Relaxed structures: P63/mmc Mg(10-10) on P-3m1 ZrTe2(0001)

6 cells of Mg(10-10) on 7 of ZrTe2(0001), with [1-21-1] along [5-4-10]; the film is strained by +0.8% and −3.0% in the plane and +1.0% along its normal. The learned potential PET-MAD placed the film on the substrate, for up to three pairs of terminations. DFT then relaxed up to 6 Å on each side of the interface, with the rest of the substrate held and the rest of the film rigid, and the same atoms of each slab alone.

The interface (Mg60Te28Zr14), relaxed in r2SCAN+rVV10:
102
Lattice="-1.9943 10.3625 0 -7.977 -6.9083 0 0 0 38.4" pbc="T T F"
Te -7.983 -2.308 6.915
Te -3.995 -2.308 6.915
Te -5.989 1.147 6.915
Te -2.001 1.147 6.915
Te -7.983 4.601 6.915
Te -3.995 4.601 6.915
Te -2.001 8.055 6.915
Zr -5.996 -3.469 8.684
Zr -7.99 -0.015 8.684
Zr -4.002 -0.015 8.684
Zr -5.996 3.439 8.684
Zr -2.007 3.439 8.684
Zr -4.002 6.893 8.684
Zr -2.007 10.347 8.684
Te -7.989 -4.609 10.446
Te -5.995 -1.155 10.446
Te -2.006 -1.155 10.446
Te -7.989 2.299 10.446
Te -4 2.299 10.446
Te -5.995 5.753 10.446
Te -2.006 5.753 10.446
Te -4.014 -2.338 13.63
Te -1.979 1.145 13.639
Te -8.016 4.593 13.632
Te -4.017 4.617 13.644
Te -7.962 -2.301 13.656
Te -5.991 1.148 13.652
Te -2.038 8.055 13.652
Zr -3.965 -0.037 15.345
Zr -2.008 3.474 15.345
Zr -5.981 -3.511 15.403
Zr -8.012 0.03 15.368
Zr -6.034 3.482 15.379
Zr -4.047 6.914 15.409
Zr -2.003 10.33 15.41
Te -6.002 -1.149 17.146
Te -4.002 2.294 17.1
Te -8.03 -4.601 17.238
Te -2 5.754 17.209
Te -2.005 -1.144 17.258
Te -7.966 2.276 17.257
Te -5.991 5.731 17.284
Mg -6.166 -3.538 19.326
Mg -2.274 7.879 19.449
Mg -9.254 3.889 19.454
Mg -3.299 5.01 19.666
Mg -5.209 -0.68 19.791
Mg -4.263 2.166 19.852
Mg -2.217 -0.136 20.512
Mg -7.277 1.583 20.492
Mg -1.234 2.754 20.52
Mg -6.284 4.48 20.509
Mg -8.234 -1.307 20.559
Mg -5.24 7.349 20.588
Mg -6.741 -5.026 22.257
Mg -9.733 2.455 22.267
Mg -2.748 6.501 22.327
Mg -5.755 -2.191 22.352
Mg -4.746 0.715 22.446
Mg -3.748 3.629 22.421
Mg -8.732 -2.73 23.34
Mg -2.742 -1.573 23.331
Mg -7.74 0.149 23.328
Mg -1.741 1.303 23.329
Mg -6.761 3.027 23.318
Mg -5.754 5.903 23.332
Mg -6.241 -3.592 25.135
Mg -5.244 -0.714 25.135
Mg -4.247 2.165 25.135
Mg -9.233 3.892 25.135
Mg -3.25 5.043 25.135
Mg -2.253 7.922 25.135
Mg -8.236 -1.29 26.085
Mg -2.253 -0.139 26.085
Mg -7.239 1.588 26.085
Mg -1.256 2.74 26.085
Mg -6.242 4.467 26.085
Mg -5.245 7.345 26.085
Mg -6.738 -5.032 27.911
Mg -5.741 -2.154 27.911
Mg -4.744 0.725 27.911
Mg -9.729 2.452 27.911
Mg -3.747 3.603 27.911
Mg -2.75 6.481 27.911
Mg -8.732 -2.73 28.819
Mg -2.749 -1.579 28.819
Mg -7.735 0.148 28.819
Mg -1.752 1.299 28.819
Mg -6.738 3.027 28.819
Mg -5.741 5.905 28.819
Mg -6.238 -3.598 30.721
Mg -5.241 -0.719 30.721
Mg -4.244 2.159 30.721
Mg -9.229 3.886 30.721
Mg -3.247 5.038 30.721
Mg -2.25 7.916 30.721
Mg -8.231 -1.295 31.533
Mg -2.248 -0.144 31.533
Mg -7.234 1.583 31.533
Mg -1.251 2.735 31.533
Mg -6.237 4.462 31.533
Mg -5.24 7.34 31.533

The strained slab of P63/mmc Mg(10-10) alone (Mg60), relaxed in r2SCAN+rVV10:
60
Lattice="-1.9943 10.3625 0 -7.977 -6.9083 0 0 0 25.6" pbc="T T F"
Mg -6.245 -3.596 6.88
Mg -5.248 -0.718 6.879
Mg -4.252 2.16 6.881
Mg -9.237 3.887 6.878
Mg -3.255 5.038 6.878
Mg -2.258 7.917 6.88
Mg -8.242 -1.294 7.686
Mg -2.257 -0.143 7.688
Mg -7.246 1.585 7.688
Mg -1.261 2.736 7.687
Mg -6.249 4.464 7.69
Mg -5.25 7.342 7.691
Mg -6.749 -5.035 9.595
Mg -5.753 -2.155 9.592
Mg -4.755 0.723 9.593
Mg -9.741 2.451 9.594
Mg -3.757 3.602 9.593
Mg -2.76 6.482 9.593
Mg -8.745 -2.729 10.498
Mg -2.764 -1.577 10.498
Mg -7.747 0.149 10.497
Mg -1.766 1.3 10.498
Mg -6.75 3.027 10.498
Mg -5.753 5.906 10.5
Mg -6.255 -3.594 12.324
Mg -5.258 -0.716 12.324
Mg -4.261 2.163 12.324
Mg -9.246 3.89 12.324
Mg -3.264 5.041 12.324
Mg -2.266 7.92 12.324
Mg -8.25 -1.292 13.274
Mg -2.267 -0.141 13.274
Mg -7.252 1.586 13.274
Mg -1.27 2.737 13.274
Mg -6.255 4.464 13.274
Mg -5.258 7.343 13.274
Mg -6.752 -5.034 15.1
Mg -5.755 -2.156 15.1
Mg -4.757 0.722 15.1
Mg -9.743 2.45 15.1
Mg -3.76 3.601 15.1
Mg -2.763 6.479 15.1
Mg -8.746 -2.732 16.008
Mg -2.763 -1.581 16.008
Mg -7.749 0.146 16.008
Mg -1.766 1.297 16.008
Mg -6.752 3.024 16.008
Mg -5.755 5.903 16.008
Mg -6.252 -3.6 17.91
Mg -5.255 -0.721 17.91
Mg -4.257 2.157 17.91
Mg -9.243 3.884 17.91
Mg -3.26 5.036 17.91
Mg -2.263 7.914 17.91
Mg -8.245 -1.297 18.723
Mg -2.262 -0.146 18.723
Mg -7.248 1.581 18.723
Mg -1.265 2.733 18.723
Mg -6.25 4.46 18.723
Mg -5.253 7.338 18.723
